Relaxed structures: P6/mmm VB2(10-11) on Fm-3m TaN(100)

4 cells of VB2(10-11) on 5 of TaN(100), with [1-210] along [011]; the film is strained by +3.9% and −2.2% in the plane and −0.1% along its normal. The learned potential PET-MAD placed the film on the substrate, for up to three pairs of terminations. DFT then relaxed up to 6 Å on each side of the interface, with the rest of the substrate held and the rest of the film rigid, and the same atoms of each slab alone.

The interface (48 B, 30 N, 30 Ta and 24 V atoms), relaxed in r2SCAN+rVV10:
132
Lattice="3.1032 0 0 0 15.5158 0 0 0 38.4" pbc="T T F"
N 2.826 3.003 7.203
N 2.826 6.106 7.203
N 2.826 9.209 7.203
N 2.826 12.312 7.203
N 2.826 15.415 7.203
Ta 1.272 1.448 7.564
Ta 1.272 4.551 7.564
Ta 1.272 7.654 7.564
Ta 1.272 10.757 7.564
Ta 1.272 13.86 7.564
Ta 2.865 3.025 9.489
Ta 2.865 6.128 9.489
Ta 2.865 9.231 9.489
Ta 2.865 12.334 9.489
Ta 2.865 15.437 9.489
N 1.314 1.476 9.74
N 1.314 4.58 9.74
N 1.314 7.683 9.74
N 1.314 10.786 9.74
N 1.314 13.889 9.74
N 2.802 3.011 11.744
N 2.802 6.114 11.744
N 2.802 9.217 11.744
N 2.802 12.32 11.744
N 2.802 15.423 11.744
Ta 1.259 1.462 11.955
Ta 1.259 4.565 11.955
Ta 1.259 7.668 11.955
Ta 1.259 10.771 11.955
Ta 1.259 13.874 11.955
Ta 0.002 0.043 13.947
Ta 0.026 2.985 13.941
Ta 0.031 6.032 13.918
N 1.533 10.792 13.969
Ta 3.076 12.396 14.046
N 1.552 7.605 14.061
Ta 3.086 9.196 14.063
N 1.532 13.984 14.063
N 1.575 4.526 14.198
N 1.558 1.502 14.349
Ta 1.5 10.75 16.117
N 3.038 3.044 16.221
N 3.071 6.107 16.206
Ta 1.496 7.715 16.196
Ta 1.513 13.848 16.199
N 3.068 9.237 16.335
N 3.074 12.292 16.312
N 3.086 15.425 16.307
Ta 1.458 4.509 16.403
Ta 1.499 1.569 16.62
N 1.529 10.755 18.24
N 1.535 7.723 18.251
N 1.533 13.749 18.259
N 1.553 4.727 18.394
Ta 0.004 2.954 18.544
Ta 3.081 12.196 18.707
N 1.544 1.228 18.8
Ta 3.089 6.263 18.926
Ta 3.087 9.266 18.877
Ta 3.091 15.126 19.095
B 3.086 10.823 20.679
B 1.537 6.832 20.783
B 1.537 14.67 20.821
B 3.088 3.146 20.865
V 1.532 1.482 21.038
B 3.088 7.583 21.087
V 1.535 9.2 21.245
V 3.089 13.072 21.245
V 3.089 5.286 21.347
B 1.536 11.412 21.288
B 1.538 3.671 21.405
B 3.088 15.301 21.395
B 3.088 0.9 22.701
B 3.087 8.593 22.699
B 1.537 12.477 22.727
B 1.537 4.719 22.819
V 3.089 3.049 23.107
V 1.537 6.917 23.073
V 3.088 10.813 23.063
V 1.537 14.72 23.067
B 1.537 1.419 23.373
B 1.536 9.144 23.394
B 3.088 13.035 23.401
B 3.088 5.283 23.45
B 1.537 2.517 24.711
B 3.088 6.407 24.723
B 1.536 10.275 24.699
B 3.088 14.158 24.704
V 3.088 0.848 25.023
V 3.088 8.604 25.029
V 1.536 12.491 25.041
V 1.537 4.728 25.067
B 3.088 3.071 25.352
B 1.537 6.95 25.352
B 3.088 10.829 25.352
B 1.537 14.707 25.352
B 1.536 0.296 26.666
B 3.088 4.175 26.666
B 1.536 8.054 26.666
B 3.088 11.933 26.666
V 1.536 2.507 26.988
V 3.088 6.386 26.988
V 1.536 10.265 26.988
V 3.088 14.144 26.988
B 3.087 0.83 27.304
B 1.536 4.709 27.304
B 3.087 8.588 27.304
B 1.536 12.467 27.304
B 3.087 1.926 28.624
B 1.535 5.805 28.624
B 3.087 9.684 28.624
B 1.535 13.562 28.624
V 1.536 0.262 28.904
V 3.088 4.14 28.904
V 1.536 8.019 28.904
V 3.088 11.898 28.904
B 1.535 2.471 29.28
B 3.087 6.35 29.28
B 1.535 10.229 29.28
B 3.087 14.108 29.28
V 3.086 1.852 30.775
B 1.534 3.514 30.792
V 1.534 5.731 30.775
B 3.086 7.393 30.792
V 3.086 9.61 30.775
B 1.534 11.272 30.792
V 1.534 13.489 30.775
B 3.086 15.151 30.792
B 1.534 0.244 31.183
B 3.085 4.123 31.183
B 1.534 8.002 31.183
B 3.085 11.881 31.183

The strained slab of P6/mmm VB2(10-11) alone (48 B and 24 V atoms), relaxed in r2SCAN+rVV10:
72
Lattice="3.1032 0 0 0 15.5158 0 0 0 24" pbc="T T F"
B 2.869 3.153 6.83
B 1.317 7.032 6.83
B 2.869 10.911 6.83
B 1.317 14.79 6.83
V 1.317 1.52 7.235
B 1.317 3.747 7.17
V 2.869 5.399 7.235
B 2.869 7.626 7.17
V 1.317 9.278 7.235
B 1.317 11.505 7.17
V 2.869 13.157 7.235
B 2.869 15.383 7.169
B 2.869 0.913 8.712
B 1.317 4.792 8.712
B 2.869 8.671 8.712
B 1.317 12.55 8.712
V 2.869 3.128 9.105
V 1.318 7.007 9.105
V 2.869 10.886 9.105
V 1.318 14.765 9.105
B 1.317 1.47 9.387
B 2.869 5.348 9.387
B 1.317 9.227 9.387
B 2.869 13.106 9.387
B 1.318 2.58 10.698
B 2.869 6.459 10.698
B 1.318 10.338 10.698
B 2.869 14.217 10.698
V 2.869 0.91 11.031
V 1.317 4.789 11.031
V 2.869 8.668 11.031
V 1.317 12.547 11.031
B 2.869 3.13 11.34
B 1.318 7.008 11.34
B 2.869 10.887 11.34
B 1.318 14.766 11.34
B 1.317 0.355 12.654
B 2.869 4.234 12.654
B 1.317 8.113 12.654
B 2.869 11.992 12.654
V 1.317 2.566 12.976
V 2.869 6.445 12.976
V 1.317 10.324 12.976
V 2.869 14.203 12.976
B 2.869 0.889 13.292
B 1.317 4.768 13.292
B 2.869 8.647 13.292
B 1.317 12.526 13.292
B 2.868 1.985 14.611
B 1.316 5.864 14.611
B 2.868 9.742 14.611
B 1.316 13.621 14.611
V 1.317 0.32 14.892
V 2.869 4.199 14.892
V 1.317 8.078 14.892
V 2.869 11.957 14.892
B 1.316 2.53 15.267
B 2.868 6.409 15.267
B 1.316 10.288 15.267
B 2.868 14.167 15.267
V 2.867 1.911 16.763
B 1.315 3.573 16.78
V 1.315 5.79 16.763
B 2.867 7.452 16.78
V 2.867 9.669 16.763
B 1.315 11.331 16.78
V 1.315 13.548 16.763
B 2.867 15.21 16.78
B 1.315 0.303 17.17
B 2.866 4.182 17.17
B 1.315 8.06 17.17
B 2.866 11.94 17.17
